Relaxed structures from a DFT study of an α-In2Se3-type monolayer of Ga2S3

They can include metastable forms, forms that only their symmetry keeps from distorting, and reference structures, such as a clean host or a free molecule. Many lattices were held, and may come from another functional.

A free-standing sheet (2 Ga and 3 S atoms), relaxed in r2SCAN+rVV10:
5
Lattice="3.1116 -1.7965 0 3.1116 1.7965 0 0 0 20" pbc="T T F"
S 2.489 0 7.048
Ga 4.564 0 8.09
S 4.564 0 10.28
Ga 2.489 0 11.824
S 0.415 0 12.952

A free-standing sheet (2 Ga and 3 S atoms), relaxed in r2SCAN+rVV10 with the lattice free:
5
Lattice="3.0523 -1.7622 0 3.0523 1.7622 0 0 0 20" pbc="T T F"
S 4.884 0 7.165
Ga 0.814 0 8.302
S 2.849 0 10
Ga 4.884 0 11.698
S 0.814 0 12.835

A free-standing sheet (2 Ga and 3 S atoms), relaxed in r2SCAN+rVV10 with the lattice free:
5
Lattice="3.1173 -1.7998 0 3.1395 1.8382 0 0 0 20" pbc="T T F"
S 2.415 -1.218 7
Ga 1.354 0.61 8.046
S 2.352 0.346 10
Ga 4.741 -0.721 11.954
S 3.738 1.074 13

A free-standing sheet (2 Ga and 3 S atoms), relaxed in r2SCAN+rVV10 with the lattice free:
5
Lattice="3.1132 -1.7974 0 3.1132 1.7974 0 0 0 20" pbc="T T F"
S 2.491 0 7.049
Ga 4.566 0 8.09
S 4.566 0 10.28
Ga 2.491 0 11.824
S 0.415 0 12.951

A free-standing sheet (2 Ga and 3 S atoms), relaxed in r2SCAN:
5
Lattice="3.1245 -1.8039 0 3.1245 1.8039 0 0 0 20" pbc="T T F"
S 4.999 0 7.2
Ga 0.833 0 8.302
S 2.916 0 10
Ga 4.999 0 11.698
S 0.833 0 12.8

A free-standing sheet (2 Ga and 3 S atoms), relaxed in r2SCAN:
5
Lattice="3.1245 -1.8039 0 3.1245 1.8039 0 0 0 20" pbc="T T F"
S 0 0 7.012
Ga 2.083 0 8.049
S 2.083 0 10.241
Ga 4.166 0 11.787
S -0.001 0 12.911

A free-standing sheet (2 Ga and 3 S atoms), relaxed in r2SCAN:
5
Lattice="3.1245 -1.8039 0 3.1245 1.8039 0 0 0 20" pbc="T T F"
S 2.5 0 7.05
Ga 4.583 0 8.087
S 4.583 0 10.28
Ga 2.5 0 11.827
S 0.417 0 12.949

A free-standing sheet (2 Ga and 3 S atoms), relaxed in r2SCAN with the lattice free:
5
Lattice="3.063 -1.7684 0 3.063 1.7684 0 0 0 20" pbc="T T F"
S 4.901 0 7.166
Ga 0.817 0 8.297
S 2.859 0 10
Ga 4.901 0 11.703
S 0.817 0 12.834

A free-standing sheet (2 Ga and 3 S atoms), relaxed in r2SCAN with the lattice free:
5
Lattice="3.1357 -1.8104 0 3.1557 1.8451 0 0 0 20" pbc="T T F"
S 2.456 -1.193 6.993
Ga 1.386 0.646 8.03
S 2.343 0.358 10
Ga 4.752 -0.767 11.97
S 3.743 1.037 13.007

A free-standing sheet (2 Ga and 3 S atoms), relaxed in r2SCAN with the lattice free:
5
Lattice="3.1282 -1.8024 0 3.1282 1.8024 0 0 0 20" pbc="T T F"
S 6.231 0 7.012
Ga 2.059 0 8.048
S 2.086 0 10.241
Ga 4.198 0 11.788
S 0.024 0 12.911

A free-standing sheet (2 Ga and 3 S atoms), relaxed in r2SCAN with the lattice free:
5
Lattice="3.1257 -1.8046 0 3.1257 1.8046 0 0 0 20" pbc="T T F"
S 2.501 0 7.051
Ga 4.584 0 8.086
S 4.584 0 10.28
Ga 2.501 0 11.827
S 0.417 0 12.949

A free-standing sheet (2 Ga and 3 S atoms), relaxed in r2SCAN:
5
Lattice="3.1245 -1.8039 0 3.1245 1.8039 0 0 0 20" pbc="T T F"
S 2.447 -1.186 6.978
Ga 1.371 0.629 8.033
S 2.33 0.338 10
Ga 4.724 -0.78 11.967
S 3.709 1 13.022

A free-standing sheet (2 Ga and 3 S atoms), relaxed in r2SCAN while held at one point of the path of reversal:
5
Lattice="3.1245 -1.8039 0 3.1245 1.8039 0 0 0 20" pbc="T T F"
S 2.447 -1.186 6.983
Ga 1.372 0.63 8.038
S 2.33 0.339 10.005
Ga 4.723 -0.782 11.972
S 3.708 0.999 13.027

A free-standing sheet (2 Ga and 3 S atoms), relaxed in PBEsol:
5
Lattice="3.1061 -1.7933 0 3.1061 1.7933 0 0 0 20" pbc="T T F"
S 2.485 0 7.045
Ga 4.556 0 8.099
S 4.556 0 10.294
Ga 2.485 0 11.819
S 0.414 0 12.955

A free-standing sheet (2 Ga and 3 S atoms), relaxed in PBEsol with the lattice free:
5
Lattice="3.0445 -1.7578 0 3.0445 1.7578 0 0 0 20" pbc="T T F"
S 4.871 0 7.167
Ga 0.812 0 8.314
S 2.842 0 10
Ga 4.871 0 11.686
S 0.812 0 12.833

A free-standing sheet (2 Ga and 3 S atoms), relaxed in PBEsol with the lattice free:
5
Lattice="3.105 -1.7927 0 3.0772 1.7446 0 0 0 20" pbc="T T F"
S 5.089 0.007 7.132
Ga 0.953 -0.025 8.255
S 2.5 0.2 10
Ga 5.026 -0.141 11.745
S 0.856 -0.154 12.868

A free-standing sheet (2 Ga and 3 S atoms), relaxed in PBEsol with the lattice free:
5
Lattice="3.1081 -1.7945 0 3.1081 1.7945 0 0 0 20" pbc="T T F"
S 2.486 0 7.046
Ga 4.559 0 8.099
S 4.559 0 10.294
Ga 2.486 0 11.819
S 0.414 0 12.953

A free-standing sheet (2 Ga and 3 S atoms), relaxed in LDA:
5
Lattice="3.0784 -1.7773 0 3.0784 1.7773 0 0 0 20" pbc="T T F"
S 2.463 0 7.063
Ga 4.515 0 8.11
S 4.515 0 10.292
Ga 2.463 0 11.805
S 0.41 0 12.936

A free-standing sheet (2 Ga and 3 S atoms), relaxed in LDA with the lattice free:
5
Lattice="3.0198 -1.7435 0 3.0198 1.7435 0 0 0 20" pbc="T T F"
S 4.832 0 7.186
Ga 0.805 0 8.328
S 2.819 0 10
Ga 4.832 0 11.672
S 0.805 0 12.814

A free-standing sheet (2 Ga and 3 S atoms), relaxed in LDA with the lattice free:
5
Lattice="3.084 -1.7806 0 3.0485 1.7191 0 0 0 20" pbc="T T F"
S 5.021 -0.041 7.158
Ga 0.921 -0.068 8.279
S 2.491 0.186 10
Ga 5.009 -0.109 11.721
S 0.868 -0.112 12.842

A free-standing sheet (2 Ga and 3 S atoms), relaxed in LDA with the lattice free:
5
Lattice="3.0805 -1.7786 0 3.0805 1.7786 0 0 0 20" pbc="T T F"
S 2.464 0 7.065
Ga 4.518 0 8.111
S 4.518 0 10.292
Ga 2.464 0 11.804
S 0.411 0 12.935

A free-standing sheet (4 Ga and 6 S atoms), loosely relaxed in r2SCAN+rVV10:
10
Lattice="6.2232 -3.593 0 3.1116 1.7965 0 0 0 20" pbc="T T F"
S 5.886 -2.822 6.948
S 2.775 -1.026 6.948
Ga 4.824 -1.069 8.01
Ga 1.712 0.727 8.01
S 8.34 -2.019 10.001
S 5.229 -0.222 10.001
Ga 4.69 -0.997 11.989
Ga 1.579 0.799 11.989
S 5.753 -2.75 13.053
S 2.641 -0.953 13.053

A free-standing sheet (2 Ga and 3 S atoms), loosely relaxed in r2SCAN+rVV10:
5
Lattice="3.1116 -1.7965 0 3.1116 1.7965 0 0 0 20" pbc="T T F"
S 3.124 1.781 7.013
Ga 2.087 -0.014 8.055
S 2.094 -0.036 10.245
Ga 4.173 -0.056 11.79
S 3.137 1.744 12.919
